Relaxed structures from a DFT study of interstitial W in SiGe (F-43m)

They can include metastable forms and reference structures, such as a clean host or a free molecule. Learned potentials proposed many of the starting structures, and made any amorphous part.

A periodic cell (Ge108Si108W, charge +1, net moment 1 μB), relaxed in HSE06:
217
Lattice="-0.0001 0 -16.6403 16.6402 0 0.0001 0 -16.6402 0" pbc="T T T"
Ge 5.559 -16.633 -16.633
Ge 16.57 -16.571 -16.57
Ge 13.854 -13.854 -16.636
Ge 5.548 -11.091 -16.639
Ge 11.088 -11.088 -16.638
Ge 2.771 -8.33 -16.638
Ge 8.316 -8.316 -16.638
Ge 5.56 -5.56 -16.6
Ge 16.633 -5.559 -16.633
Ge 11.091 -5.548 -16.639
Ge 8.33 -2.771 -16.638
Ge 2.743 -2.743 -16.617
Si 12.478 -15.252 -15.252
Si 4.163 -12.481 -15.254
Si 9.707 -12.478 -15.252
Si 15.252 -12.478 -15.252
Si 1.385 -9.713 -15.251
Si 6.933 -9.706 -15.252
Si 12.478 -9.707 -15.252
Si 9.706 -6.933 -15.252
Si 1.376 -4.173 -15.261
Si 12.48 -4.163 -15.253
Si 4.173 -1.377 -15.261
Si 9.713 -1.385 -15.25
Si 1.401 -15.232 -15.232
Si 6.943 -15.248 -15.248
Si 4.146 -6.945 -15.241
Si 15.248 -6.943 -15.248
Si 6.945 -4.146 -15.241
Si 15.232 -1.401 -15.232
Ge 13.854 -16.636 -13.854
Ge 5.549 -13.866 -13.866
Ge 11.092 -13.865 -13.865
Ge 16.636 -13.854 -13.854
Ge 2.774 -11.097 -13.867
Ge 8.32 -11.093 -13.866
Ge 13.865 -11.092 -13.865
Ge 0 -8.324 -13.865
Ge 5.548 -8.324 -13.862
Ge 11.093 -8.32 -13.866
Ge 2.77 -5.545 -13.863
Ge 8.324 -5.548 -13.862
Ge 13.866 -5.549 -13.866
Ge 0.004 -2.777 -13.865
Ge 5.545 -2.77 -13.863
Ge 11.097 -2.774 -13.867
Ge 2.777 -0.004 -13.865
Ge 8.324 0 -13.865
Si 4.163 -15.254 -12.48
Si 9.707 -15.252 -12.478
Si 15.252 -15.252 -12.478
Si 1.387 -12.472 -12.472
Si 6.934 -12.48 -12.48
Si 12.48 -12.48 -12.479
Si 4.159 -9.711 -12.48
Si 9.707 -9.707 -12.48
Si 15.252 -9.707 -12.478
Si 1.383 -6.934 -12.479
Si 6.934 -6.934 -12.479
Si 12.48 -6.934 -12.48
Si 4.159 -4.159 -12.48
Si 9.711 -4.16 -12.48
Si 15.253 -4.164 -12.48
Si 1.388 -1.388 -12.48
Si 6.934 -1.383 -12.479
Si 12.472 -1.388 -12.472
Ge 11.088 -16.638 -11.088
Ge 2.774 -13.867 -11.097
Ge 8.32 -13.866 -11.093
Ge 13.865 -13.865 -11.092
Ge 5.547 -11.095 -11.095
Ge 11.093 -11.093 -11.093
Ge 16.638 -11.088 -11.087
Ge 2.773 -8.323 -11.097
Ge 8.321 -8.321 -11.094
Ge 13.866 -8.32 -11.093
Ge -0.002 -5.548 -11.091
Ge 5.547 -5.547 -11.095
Ge 11.095 -5.547 -11.095
Ge 2.774 -2.774 -11.094
Ge 8.323 -2.773 -11.097
Ge 13.867 -2.774 -11.097
Ge -0.001 0.001 -11.097
Ge 5.548 0.002 -11.091
Si 1.385 -15.251 -9.713
Si 6.933 -15.253 -9.706
Si 12.478 -15.252 -9.707
Si 4.159 -12.48 -9.711
Si 9.707 -12.481 -9.707
Si 15.252 -12.478 -9.707
Si 1.387 -9.703 -9.702
Si 6.936 -9.71 -9.71
Si 12.481 -9.707 -9.707
Si 4.162 -6.94 -9.714
Si 9.71 -6.936 -9.71
Si 15.253 -6.933 -9.706
Si 1.388 -4.161 -9.708
Si 6.94 -4.162 -9.714
Si 12.48 -4.16 -9.711
Si 4.161 -1.388 -9.708
Si 9.702 -1.387 -9.702
Si 15.25 -1.385 -9.713
Ge 2.771 -16.638 -8.33
Ge 0 -13.865 -8.324
Ge 5.548 -13.862 -8.323
Ge 11.093 -13.866 -8.32
Ge 2.773 -11.097 -8.323
Ge 8.321 -11.095 -8.321
Ge 13.866 -11.093 -8.32
Ge -0.002 -8.316 -8.315
Ge 5.548 -8.326 -8.326
Ge 11.095 -8.321 -8.321
Ge 2.776 -5.553 -8.329
Ge 8.326 -5.548 -8.326
Ge 13.862 -5.548 -8.323
Ge 5.553 -2.776 -8.329
Ge 11.097 -2.773 -8.323
Ge 16.638 -2.771 -8.329
Ge 8.316 0.002 -8.315
Ge 13.865 0 -8.324
Si 4.188 -4.188 -6.953
Si 9.706 -15.253 -6.933
Si 4.146 -15.241 -6.944
Si 15.248 -15.248 -6.943
Si 1.383 -12.479 -6.934
Si 6.934 -12.479 -6.934
Si 12.48 -12.48 -6.934
Si 4.162 -9.714 -6.94
Si 9.71 -9.71 -6.936
Si 15.253 -9.706 -6.933
Si 1.394 -6.931 -6.93
Si 6.947 -6.947 -6.947
Si 12.479 -6.934 -6.934
Si 9.714 -4.162 -6.939
Si 15.241 -4.146 -6.944
Si 1.369 -1.369 -6.948
Si 6.931 -1.394 -6.93
Si 12.479 -1.383 -6.934
Ge 5.56 -16.6 -5.56
Ge 16.633 -16.633 -5.559
Ge 2.776 -8.329 -5.553
Ge 5.563 -5.564 -5.563
Ge 16.6 -5.56 -5.56
Ge 2.781 -2.781 -5.638
Ge 8.329 -2.776 -5.553
Ge 2.77 -13.863 -5.545
Ge 8.324 -13.862 -5.548
Ge 13.866 -13.866 -5.549
Ge -0.002 -11.091 -5.548
Ge 5.547 -11.095 -5.547
Ge 11.095 -11.095 -5.547
Ge 8.326 -8.326 -5.547
Ge 13.862 -8.324 -5.548
Ge 11.095 -5.547 -5.547
Ge 13.863 -2.77 -5.545
Ge 11.091 0.002 -5.548
Si 1.377 -15.261 -4.173
Si 12.48 -15.254 -4.163
Si 4.159 -12.48 -4.159
Si 9.711 -12.48 -4.159
Si 15.253 -12.48 -4.163
Si 1.388 -9.709 -4.161
Si 6.94 -9.714 -4.162
Si 12.48 -9.711 -4.159
Si 4.188 -6.953 -4.188
Si 9.714 -6.94 -4.162
Si 1.409 -4.21 -4.211
Si 6.953 -4.188 -4.187
Si 12.48 -4.159 -4.159
Si 4.21 -1.409 -4.21
Si 9.709 -1.388 -4.16
Si 15.261 -1.377 -4.172
Si 6.945 -15.241 -4.145
Si 15.241 -6.945 -4.145
Ge 8.33 -16.638 -2.771
Ge 0.004 -13.865 -2.777
Ge 5.545 -13.863 -2.77
Ge 11.097 -13.867 -2.774
Ge 2.774 -11.094 -2.774
Ge 8.323 -11.097 -2.772
Ge 13.867 -11.097 -2.774
Ge 5.553 -8.329 -2.776
Ge 11.097 -8.323 -2.772
Ge 16.638 -8.33 -2.771
Ge 2.781 -5.638 -2.781
Ge 8.329 -5.553 -2.776
Ge 13.863 -5.545 -2.77
W 2.775 -2.775 -2.776
Ge 5.638 -2.781 -2.781
Ge 11.094 -2.774 -2.774
Ge 13.865 -0.004 -2.777
Ge 2.743 -16.618 -2.743
Ge 16.618 -2.743 -2.743
Si 4.173 -15.261 -1.376
Si 9.713 -15.251 -1.385
Si 15.232 -15.232 -1.401
Si 1.388 -12.481 -1.388
Si 6.934 -12.479 -1.383
Si 12.472 -12.472 -1.387
Si 4.161 -9.709 -1.388
Si 9.703 -9.703 -1.387
Si 15.251 -9.713 -1.384
Si 1.369 -6.948 -1.369
Si 6.931 -6.931 -1.394
Si 12.479 -6.934 -1.382
Si 4.21 -4.21 -1.409
Si 9.709 -4.161 -1.388
Si 15.261 -4.173 -1.376
Si 6.948 -1.369 -1.369
Si 12.48 -1.388 -1.388
Si 1.311 -1.311 -1.31
Ge 2.777 -13.865 -0.004
Ge 8.324 -13.865 0
Ge -0.001 -11.097 0.001
Ge 13.865 -8.324 0
Ge 13.865 -2.777 -0.004
Ge 11.097 0.001 0.001

A periodic cell (Ge108Si108W), relaxed in HSE06:
217
Lattice="-0.0001 0 -16.6403 16.6402 0 0.0001 0 -16.6402 0" pbc="T T T"
Ge 5.554 -16.633 -16.633
Ge 16.622 -16.622 -16.622
Ge 5.566 -5.566 -16.622
Ge 16.633 -5.555 -16.633
Ge 2.773 -2.773 -16.588
Si 12.482 -15.254 -15.254
Si 4.162 -12.477 -15.253
Si 9.708 -12.48 -15.253
Si 15.254 -12.482 -15.254
Si 1.385 -9.711 -15.253
Si 6.933 -9.706 -15.254
Si 12.479 -9.708 -15.253
Si 9.705 -6.934 -15.254
Si 1.375 -4.172 -15.255
Si 12.477 -4.162 -15.253
Si 4.172 -1.375 -15.255
Si 9.71 -1.386 -15.253
Si 1.397 -15.248 -15.248
Si 6.939 -15.249 -15.249
Si 4.15 -6.939 -15.248
Si 15.248 -6.939 -15.249
Si 6.939 -4.15 -15.248
Si 15.248 -1.397 -15.248
Ge 0.001 -13.866 -13.866
Ge 5.547 -13.865 -13.865
Ge 11.094 -13.867 -13.867
Ge 2.774 -11.094 -13.866
Ge 8.32 -11.093 -13.867
Ge 13.867 -11.095 -13.867
Ge 0 -8.323 -13.865
Ge 5.546 -8.322 -13.866
Ge 11.093 -8.32 -13.867
Ge 2.768 -5.547 -13.865
Ge 8.322 -5.546 -13.866
Ge 13.865 -5.547 -13.865
Ge 0 -2.779 -13.865
Ge 5.547 -2.768 -13.865
Ge 11.094 -2.774 -13.866
Ge 2.779 0 -13.865
Ge 8.322 -0.001 -13.865
Ge 13.866 -0.001 -13.866
Si 4.162 -15.253 -12.477
Si 9.708 -15.253 -12.48
Si 15.254 -15.254 -12.482
Si 1.387 -12.479 -12.48
Si 6.934 -12.48 -12.48
Si 12.48 -12.481 -12.481
Si 4.16 -9.708 -12.48
Si 9.707 -9.707 -12.481
Si 15.253 -9.708 -12.48
Si 1.385 -6.935 -12.477
Si 6.933 -6.934 -12.482
Si 12.479 -6.934 -12.48
Si 4.159 -4.159 -12.483
Si 9.708 -4.16 -12.48
Si 15.252 -4.162 -12.477
Si 1.388 -1.388 -12.483
Si 6.935 -1.386 -12.477
Si 12.479 -1.387 -12.48
Ge 2.774 -13.866 -11.094
Ge 8.32 -13.867 -11.093
Ge 13.867 -13.867 -11.095
Ge 0 -11.094 -11.094
Ge 5.547 -11.094 -11.094
Ge 11.094 -11.094 -11.094
Ge 2.774 -8.322 -11.094
Ge 8.32 -8.32 -11.095
Ge 13.867 -8.32 -11.093
Ge 0 -5.547 -11.09
Ge 5.547 -5.547 -11.098
Ge 11.094 -5.547 -11.094
Ge 2.773 -2.774 -11.094
Ge 8.322 -2.774 -11.094
Ge 13.865 -2.774 -11.094
Ge 0 0 -11.098
Ge 5.547 0 -11.09
Ge 11.094 0 -11.094
Si 1.385 -15.253 -9.711
Si 6.933 -15.254 -9.706
Si 12.479 -15.253 -9.708
Si 4.16 -12.479 -9.708
Si 9.707 -12.481 -9.707
Si 15.253 -12.48 -9.708
Si 1.387 -9.708 -9.708
Si 6.934 -9.708 -9.708
Si 12.48 -9.707 -9.707
Si 4.162 -6.935 -9.711
Si 9.708 -6.934 -9.708
Si 15.254 -6.934 -9.706
Si 1.388 -4.159 -9.705
Si 6.935 -4.162 -9.711
Si 12.479 -4.16 -9.708
Si 4.159 -1.388 -9.705
Si 9.708 -1.387 -9.708
Si 15.252 -1.386 -9.711
Ge 0 -13.865 -8.323
Ge 5.546 -13.866 -8.322
Ge 11.093 -13.867 -8.32
Ge 2.774 -11.094 -8.322
Ge 8.32 -11.095 -8.32
Ge 13.867 -11.093 -8.32
Ge 0.001 -8.322 -8.322
Ge 5.547 -8.323 -8.323
Ge 11.094 -8.32 -8.321
Ge 2.779 -5.547 -8.323
Ge 8.322 -5.547 -8.323
Ge 13.866 -5.546 -8.322
Ge 0 -2.768 -8.323
Ge 5.547 -2.779 -8.323
Ge 11.094 -2.774 -8.322
Ge 2.768 0 -8.323
Ge 8.322 -0.001 -8.322
Ge 13.865 -0.001 -8.323
Si 9.706 -15.254 -6.934
Si 4.15 -15.248 -6.94
Si 15.248 -15.249 -6.939
Si 1.385 -12.477 -6.935
Si 6.933 -12.482 -6.934
Si 12.48 -12.48 -6.935
Si 4.162 -9.711 -6.935
Si 9.708 -9.708 -6.935
Si 15.254 -9.706 -6.934
Si 1.397 -6.939 -6.94
Si 6.939 -6.939 -6.939
Si 12.482 -6.934 -6.934
Si 4.172 -4.172 -6.933
Si 9.711 -4.162 -6.935
Si 15.248 -4.15 -6.94
Si 1.375 -1.375 -6.933
Si 6.939 -1.397 -6.94
Si 12.477 -1.386 -6.935
Ge 5.566 -16.622 -5.566
Ge 16.633 -16.633 -5.555
Ge 5.555 -5.555 -5.555
Ge 16.622 -5.566 -5.566
Ge 2.774 -2.774 -5.6
Ge 2.768 -13.865 -5.547
Ge 8.322 -13.866 -5.546
Ge 13.865 -13.865 -5.547
Ge 0 -11.09 -5.547
Ge 5.547 -11.097 -5.547
Ge 11.094 -11.094 -5.548
Ge 2.779 -8.323 -5.547
Ge 8.322 -8.323 -5.547
Ge 13.866 -8.322 -5.546
Ge 11.097 -5.547 -5.547
Ge 8.323 -2.779 -5.547
Ge 13.864 -2.768 -5.547
Ge 11.09 0 -5.547
Si 1.375 -15.255 -4.173
Si 12.477 -15.253 -4.162
Si 6.939 -15.248 -4.15
Si 4.159 -12.483 -4.159
Si 9.708 -12.479 -4.16
Si 15.252 -12.477 -4.162
Si 1.388 -9.705 -4.159
Si 6.935 -9.711 -4.162
Si 12.479 -9.708 -4.16
Si 4.172 -6.933 -4.173
Si 9.711 -6.935 -4.162
Si 15.248 -6.939 -4.15
Si 1.36 -4.187 -4.188
Si 6.933 -4.172 -4.173
Si 12.483 -4.159 -4.159
Si 4.187 -1.36 -4.188
Si 9.705 -1.388 -4.159
Si 15.255 -1.375 -4.172
Ge 2.773 -16.588 -2.773
Ge 0 -13.865 -2.78
Ge 5.547 -13.865 -2.768
Ge 11.094 -13.866 -2.774
Ge 2.774 -11.094 -2.774
Ge 8.322 -11.094 -2.774
Ge 13.865 -11.094 -2.774
Ge 0 -8.323 -2.768
Ge 5.547 -8.323 -2.78
Ge 11.094 -8.322 -2.774
Ge 2.774 -5.6 -2.774
Ge 8.323 -5.547 -2.78
Ge 13.864 -5.547 -2.768
W 2.774 -2.774 -2.774
Ge 5.6 -2.774 -2.774
Ge 11.094 -2.774 -2.774
Ge 16.588 -2.774 -2.774
Ge 8.323 0 -2.768
Ge 13.864 0 -2.779
Si 4.172 -15.255 -1.375
Si 9.711 -15.253 -1.386
Si 15.248 -15.248 -1.397
Si 1.388 -12.483 -1.389
Si 6.935 -12.477 -1.386
Si 12.479 -12.479 -1.387
Si 4.159 -9.705 -1.389
Si 9.708 -9.708 -1.387
Si 15.252 -9.711 -1.386
Si 1.375 -6.933 -1.375
Si 6.939 -6.939 -1.397
Si 12.477 -6.935 -1.386
Si 4.187 -4.187 -1.36
Si 9.705 -4.159 -1.389
Si 15.255 -4.172 -1.375
Si 1.36 -1.36 -1.36
Si 6.933 -1.375 -1.375
Si 12.483 -1.388 -1.388
Ge 2.779 -13.865 0
Ge 8.322 -13.865 -0.001
Ge 13.866 -13.866 -0.001
Ge 0 -11.097 0
Ge 5.547 -11.09 0
Ge 11.094 -11.094 0
Ge 2.768 -8.323 0
Ge 8.322 -8.322 -0.001
Ge 13.865 -8.323 -0.001
Ge 11.09 -5.547 0
Ge 8.323 -2.768 0
Ge 13.865 -2.779 0
Ge 11.097 0 0
